Relaxed structures: Cm AlGa3N4(010) [wurtzite (11-20)] on Fd-3m MgAl2O4(111)

1 cell of AlGa3N4(010) on 2 of MgAl2O4(111), with [001] along [1-10]; the film is strained by +4.1% and −3.9% in the plane and −0.2% along its normal. The learned potential PET-MAD placed the film on the substrate, for up to three pairs of terminations. DFT then relaxed up to 6 Å on each side of the interface, with the rest of the substrate held and the rest of the film rigid, and the same atoms of each slab alone.

The interface (44 Al, 36 Ga, 16 Mg, 48 N and 64 O atoms), relaxed in r2SCAN+rVV10:
208
Lattice="-2.8502 4.9368 0 -8.5507 -4.9368 0 0 0 50.4" pbc="T T F"
Al -5.713 3.282 6.75
Mg -5.799 -3.348 7.129
Mg -2.748 1.707 7.204
O -2.879 -0.136 7.532
O -4.407 2.514 7.538
O -4.177 -2.411 7.551
O -7.181 -2.414 7.83
O -8.531 -0.075 7.833
O -9.865 -2.407 7.875
O -5.688 0.008 7.866
O -2.866 4.926 7.859
Al -8.509 -3.26 8.73
Al -9.927 -0.804 8.73
Al -7.168 -0.848 8.7
Al -4.369 -0.79 8.837
Al -5.72 1.55 8.839
Al -1.313 -0.759 8.863
O -2.849 -1.643 9.625
O -8.523 -1.63 9.808
O -4.382 0.762 9.909
O -7.317 -4.224 9.957
O -5.647 -1.461 9.97
O -1.308 0.702 9.964
O -6.938 0.78 9.972
O -2.896 3.453 9.965
Mg -5.743 -3.316 10.539
Mg -2.808 1.669 10.588
Al -8.542 -4.932 11.14
Al -5.72 -0.011 11.161
Mg -8.552 -1.647 11.701
Mg -2.849 -1.645 11.653
O -8.551 -3.468 12.382
O -10.129 -0.734 12.382
O -6.972 -0.734 12.382
O -4.429 -0.734 12.382
O -1.272 -0.734 12.382
O -5.7 1.469 12.382
O -5.7 -3.291 12.507
O -2.85 1.646 12.507
Al -7.126 -4.114 13.483
Al -5.7 -1.646 13.483
Al -7.126 0.823 13.483
Al -4.275 0.823 13.483
Al -1.425 0.823 13.483
Al -2.85 3.291 13.483
O -5.7 0 14.459
O 0 0 14.459
O -6.972 -2.557 14.584
O -4.429 -2.557 14.584
O -8.551 0.177 14.584
O -2.85 0.177 14.584
O -4.122 2.38 14.584
O -1.578 2.38 14.584
Mg -8.551 -1.646 15.229
Mg -2.85 -1.646 15.229
Al -5.7 -3.291 15.811
Al -2.85 1.646 15.811
Mg -5.7 0 16.392
Mg 0 0 16.392
O -6.972 -4.026 17.037
O -5.701 -1.823 17.037
O -7.279 0.911 17.037
O -4.122 0.911 17.037
O -1.578 0.911 17.037
O -2.85 3.114 17.037
O -8.551 -1.646 17.162
O -2.85 -1.646 17.162
Al -7.126 -2.468 18.138
Al -4.275 -2.468 18.138
Al -8.551 0 18.138
Al -2.85 0 18.138
Al -4.275 2.468 18.138
Al -1.425 2.468 18.138
O -5.7 -3.291 19.114
O -2.85 1.646 19.114
O -8.551 -3.114 19.239
O -9.823 -0.911 19.239
O -7.279 -0.911 19.239
O -4.122 -0.911 19.239
O -1.578 -0.911 19.239
O -5.7 1.822 19.239
Mg -5.695 0.005 19.897
Mg -0.011 -0.002 19.884
Al -2.837 -1.629 20.44
Al -8.551 -1.661 20.475
Mg -8.585 1.613 21.044
Mg -2.814 1.675 21.054
O -4.154 -2.375 21.639
O -4.437 2.55 21.626
O -7.274 -2.361 21.712
O -8.545 -0.212 21.702
O -2.847 -0.15 21.687
O -9.777 -2.394 21.785
O -0.071 0.009 21.801
O -5.69 0.03 21.872
Al -5.688 1.736 22.716
Al -10.04 -0.819 22.844
Al -7.157 -0.837 22.751
Al -4.198 -0.837 22.751
Al -8.528 -3.368 22.861
Al -4.264 4.085 22.873
O -10.052 0.733 23.703
O -5.723 3.265 23.696
O -2.86 3.408 23.77
O -5.663 -1.45 23.887
O -7.02 0.78 23.902
O -8.452 -1.633 23.97
O -4.362 0.815 23.952
O -1.229 0.645 24.067
Mg -5.822 -3.306 24.428
Mg -2.703 1.766 24.478
Al -5.706 0.07 24.777
Ga -8.41 -1.916 25.923
Al -1.024 0.284 25.955
N -6.77 -2.951 26.264
N -2.558 -0.662 26.344
N -1.47 2.094 26.271
N -5.569 -0.099 26.554
Ga -5.346 -1.951 26.784
Ga -3.805 0.569 26.77
N -8.281 -0.606 27.655
Ga -9.738 0.721 27.71
N -2.859 4.732 27.673
Ga -2.266 2.858 27.799
Al -6.713 0.374 27.939
Ga -5.359 3.221 27.888
N -3.961 1.933 27.997
N -7.023 2.224 27.997
Ga -8.272 -1.711 29.334
Al -0.898 0.367 29.331
N -6.87 -3.091 29.378
N -1.349 2.226 29.417
N -2.546 -0.553 29.465
N -5.716 -0.204 29.478
Ga -4.002 0.741 29.538
Ga -5.224 -2.12 29.555
N -8.267 -0.576 30.964
Al -6.64 0.346 31.038
Ga -9.731 0.742 30.98
N -4.001 1.895 31.047
N -7.044 2.213 31.048
Ga -2.313 2.833 30.987
Ga -5.396 3.242 31.021
N -2.861 4.736 30.963
N -6.87 -3.064 32.583
Ga -5.194 -2.115 32.583
Ga -8.275 -1.705 32.582
N -2.552 -0.563 32.582
N -5.694 -0.202 32.583
Al -0.911 0.352 32.583
Ga -4.004 0.745 32.583
N -1.369 2.216 32.583
N -8.252 -0.563 34.16
Al -6.611 0.352 34.16
Ga -9.704 0.745 34.16
N -4.02 1.873 34.16
N -7.07 2.216 34.161
Ga -2.344 2.821 34.16
Ga -5.425 3.232 34.16
N -2.844 4.734 34.16
N -6.87 -3.064 35.738
Ga -5.194 -2.115 35.738
Ga -8.275 -1.705 35.738
N -2.552 -0.563 35.738
N -5.694 -0.202 35.738
Al -0.911 0.352 35.738
Ga -4.004 0.745 35.738
N -1.369 2.216 35.739
N -8.252 -0.563 37.316
Al -6.611 0.352 37.316
Ga -9.704 0.745 37.316
N -4.02 1.873 37.316
N -7.07 2.216 37.316
Ga -2.344 2.821 37.316
Ga -5.425 3.232 37.316
N -2.844 4.734 37.316
N -6.87 -3.064 38.894
Ga -5.194 -2.115 38.894
Ga -8.275 -1.705 38.893
N -2.552 -0.563 38.893
N -5.694 -0.202 38.894
Al -0.911 0.352 38.894
Ga -4.004 0.745 38.894
N -1.369 2.216 38.894
Al -6.62 0.354 40.443
Ga -2.345 2.829 40.445
Ga -5.421 3.221 40.444
N -8.253 -0.582 40.479
Ga -9.702 0.74 40.45
N -4.014 1.86 40.484
N -7.074 2.219 40.467
N -2.853 4.742 40.465
N -5.688 -0.195 42.034
N -6.857 -3.062 42.055
Ga -5.198 -2.096 42.084
Ga -8.261 -1.727 42.103
N -2.542 -0.572 42.057
Al -0.915 0.364 42.07
Ga -3.993 0.726 42.101
N -1.361 2.211 42.051
Ga -9.678 0.521 43.407
Al -6.791 0.465 43.376
Ga -2.527 2.917 43.394
Ga -5.411 3.007 43.401
N -8.212 -0.577 43.63
N -7.052 2.237 43.596
N -2.804 4.741 43.559
N -3.987 1.841 43.663

The strained slab of Cm AlGa3N4(010) [wurtzite (11-20)] alone (12 Al, 36 Ga and 48 N atoms), relaxed in r2SCAN+rVV10:
96
Lattice="-2.8502 4.9368 0 -8.5507 -4.9368 0 0 0 30.72" pbc="T T F"
N -6.845 -3.076 6.644
N -2.515 -0.551 6.681
N -1.353 2.259 6.719
N -5.653 -0.191 6.758
Ga -5.371 -2.016 6.899
Ga -8.264 -1.895 6.892
Al -1.087 0.487 6.924
Ga -3.986 0.551 6.889
Al -6.616 0.38 8.238
Ga -9.696 0.751 8.207
Ga -2.351 2.862 8.225
Ga -5.413 3.235 8.204
N -8.247 -0.547 8.254
N -4.009 1.9 8.253
N -7.058 2.229 8.26
N -2.84 4.762 8.281
N -6.863 -3.052 9.829
N -2.558 -0.558 9.834
N -1.376 2.243 9.848
Ga -5.196 -2.088 9.859
Ga -8.274 -1.695 9.858
N -5.706 -0.176 9.854
Al -0.925 0.377 9.866
Ga -4.009 0.762 9.855
N -8.258 -0.544 11.417
Al -6.619 0.375 11.42
Ga -9.711 0.768 11.409
N -4.02 1.898 11.418
N -7.068 2.236 11.421
Ga -2.347 2.845 11.416
Ga -5.425 3.253 11.412
N -2.848 4.755 11.423
N -6.874 -3.043 12.991
Ga -5.198 -2.095 12.991
Ga -8.28 -1.684 12.991
N -2.556 -0.542 12.991
N -5.699 -0.181 12.992
Al -0.915 0.373 12.992
Ga -4.008 0.766 12.991
N -1.374 2.236 12.992
N -8.256 -0.542 14.569
Al -6.616 0.373 14.569
Ga -9.709 0.766 14.569
N -4.024 1.894 14.569
N -7.074 2.236 14.569
Ga -2.348 2.842 14.569
Ga -5.429 3.253 14.569
N -2.849 4.755 14.569
N -6.874 -3.043 16.147
Ga -5.198 -2.095 16.147
Ga -8.28 -1.684 16.147
N -2.556 -0.542 16.147
N -5.699 -0.181 16.147
Al -0.915 0.373 16.147
Ga -4.008 0.766 16.147
N -1.374 2.236 16.147
N -8.256 -0.542 17.724
Al -6.616 0.373 17.725
Ga -9.709 0.766 17.725
N -4.024 1.894 17.725
N -7.074 2.236 17.725
Ga -2.348 2.842 17.725
Ga -5.429 3.253 17.724
N -2.849 4.755 17.725
N -6.874 -3.043 19.302
Ga -5.198 -2.095 19.302
Ga -8.28 -1.684 19.302
N -2.556 -0.542 19.302
N -5.699 -0.181 19.302
Al -0.915 0.373 19.302
Ga -4.008 0.766 19.302
N -1.374 2.236 19.303
N -8.258 -0.561 20.888
Al -6.625 0.375 20.852
Ga -9.707 0.761 20.859
N -4.018 1.881 20.892
N -7.079 2.24 20.876
Ga -2.349 2.85 20.854
Ga -5.425 3.242 20.853
N -2.858 4.763 20.874
N -5.693 -0.175 22.443
N -6.861 -3.041 22.464
Ga -5.203 -2.075 22.493
Ga -8.265 -1.706 22.512
N -2.546 -0.551 22.466
Al -0.919 0.385 22.479
Ga -3.997 0.747 22.509
N -1.366 2.232 22.459
Ga -9.683 0.542 23.816
Al -6.795 0.486 23.785
Ga -2.531 2.938 23.802
Ga -5.415 3.028 23.81
N -8.216 -0.556 24.039
N -7.056 2.258 24.005
N -2.808 4.762 23.968
N -3.991 1.862 24.072
